Relaxed crystal structures

CS2 (Cmce), relaxed in r2SCAN+rVV10:
{"group": "Cmce", "cell": {"a": 6.128, "b": 5.362, "c": 9.218}, "sites": [["C", "4a", 0, 0, 0], ["S", "8f", 0, 0.1989, 0.1225]]}

Ti(CO3)2 (R-3), relaxed in r2SCAN+rVV10:
{"group": "R-3", "cell": {"a": 4.74, "c": 15.338}, "sites": [["Ti", "3b", 0, 0, 0.5], ["C", "6c", 0, 0, 0.2389], ["O", "18f", 0.2388, -0.0539, 0.2393]]}

C2ONSF (Pca21), relaxed in r2SCAN+rVV10:
{"group": "Pca2_1", "cell": {"a": 14.592, "b": 3.739, "c": 13.622}, "sites": [["C", "4a", 0.1091, 0.1756, 0], ["C", "4a", 0.1661, 0.6894, 0.2333], ["C", "4a", 0.1727, 0.7351, 0.7457], ["C", "4a", 0.2298, 0.2338, 0.4895], ["O", "4a", 0.1488, 0.5406, 0.81], ["O", "4a", 0.2042, 0.0433, 0.425], ["N", "4a", 0.1837, 0.3008, 0.022], ["N", "4a", 0.2414, 0.812, 0.213], ["S", "4a", 0.0104, 0.0471, 0.9809], ["S", "4a", 0.0668, 0.5637, 0.2505], ["F", "4a", 0.1115, 0.9171, 0.692], ["F", "4a", 0.1699, 0.4216, 0.5437]]}

InRe4C14O14I3 (C2/c), relaxed in r2SCAN+rVV10:
{"group": "C2/c", "cell": {"a": 15.771, "b": 11.693, "c": 15.831, "beta": 115.98}, "sites": [["In", "4e", 0, 0.1018, 0.25], ["Re", "8f", 0.0345, 0.3021, 0.1692], ["Re", "8f", 0.1041, 0.0985, 0.8157], ["C", "8f", 0.0536, 0.1662, 0.111], ["C", "8f", 0.0756, 0.3924, 0.0916], ["C", "8f", 0.0983, 0.3139, 0.4305], ["C", "8f", 0.1431, 0.0122, 0.929], ["C", "8f", 0.1656, 0.2984, 0.2717], ["C", "8f", 0.1863, 0.0139, 0.7802], ["C", "8f", 0.2039, 0.2077, 0.8773], ["O", "8f", 0.064, 0.0861, 0.0745], ["O", "8f", 0.1005, 0.4448, 0.0455], ["O", "8f", 0.172, 0.3245, 0.4901], ["O", "8f", 0.1681, 0.0415, 0.4967], ["O", "8f", 0.2392, 0.0363, 0.2616], ["O", "8f", 0.2409, 0.2975, 0.3296], ["O", "8f", 0.236, 0.2274, 0.0878], ["I", "4e", 0, 0.4976, 0.25], ["I", "8f", 0.0289, 0.2223, 0.6455]]}

InRe4C14O14I3 (P-1), relaxed in r2SCAN+rVV10:
{"group": "P-1", "cell": {"a": 9.259, "b": 9.545, "c": 19.913, "alpha": 93.08, "beta": 70.89, "gamma": 116.85}, "sites": [["In", "2i", -0.1474, -0.1127, 0.2982], ["Re", "2i", 0.0993, -0.1221, 0.1685], ["Re", "2i", -0.0458, 0.141, 0.1973], ["Re", "2i", -0.3128, -0.2405, 0.1951], ["Re", "2i", -0.2247, -0.1589, 0.4426], ["I", "2i", 0.2296, 0.1554, 0.0777], ["I", "2i", -0.0827, -0.286, 0.0753], ["I", "2i", -0.2632, 0.0211, 0.115], ["C", "2i", -0.2752, -0.1927, 0.5458], ["O", "2i", -0.3031, -0.2138, 0.6056], ["C", "2i", 0.2761, -0.1675, 0.1058], ["C", "2i", 0.0088, 0.3449, 0.1584], ["C", "2i", -0.4989, -0.3735, 0.1631], ["O", "2i", 0.3791, -0.1959, 0.0666], ["O", "2i", 0.0443, 0.4645, 0.1315], ["O", "2i", -0.6112, -0.4528, 0.144], ["C", "2i", 0.251, 0.0013, 0.2184], ["C", "2i", -0.229, 0.1447, 0.2763], ["C", "2i", -0.3478, -0.4282, 0.2422], ["C", "2i", 0.0276, -0.3024, 0.2315], ["C", "2i", 0.1115, 0.2435, 0.2474], ["C", "2i", -0.4806, -0.2158, 0.2739], ["O", "2i", 0.3477, 0.0725, 0.2469], ["O", "2i", -0.3345, 0.1528, 0.3247], ["O", "2i", -0.3737, -0.5456, 0.2685], ["O", "2i", -0.0043, -0.4056, 0.2708], ["O", "2i", 0.2063, 0.3136, 0.277], ["O", "2i", -0.5896, -0.2085, 0.3206], ["C", "2i", 0.0061, -0.1507, 0.4171], ["C", "2i", -0.4533, -0.166, 0.4597], ["C", "2i", -0.1206, 0.0766, 0.4361], ["C", "2i", -0.3177, -0.3882, 0.4312], ["O", "2i", 0.1367, -0.1488, 0.4027], ["O", "2i", -0.5835, -0.1686, 0.4713], ["O", "2i", -0.0607, 0.2112, 0.4306], ["O", "2i", -0.3679, -0.5197, 0.4244]]}

Sn(CO3)2 (R-3), relaxed in r2SCAN+rVV10:
{"group": "R-3", "cell": {"a": 4.743, "c": 15.558}, "sites": [["Sn", "3b", 0, 0, 0.5], ["C", "6c", 0, 0, 0.2407], ["O", "18f", 0.2609, -0.0181, 0.2417]]}
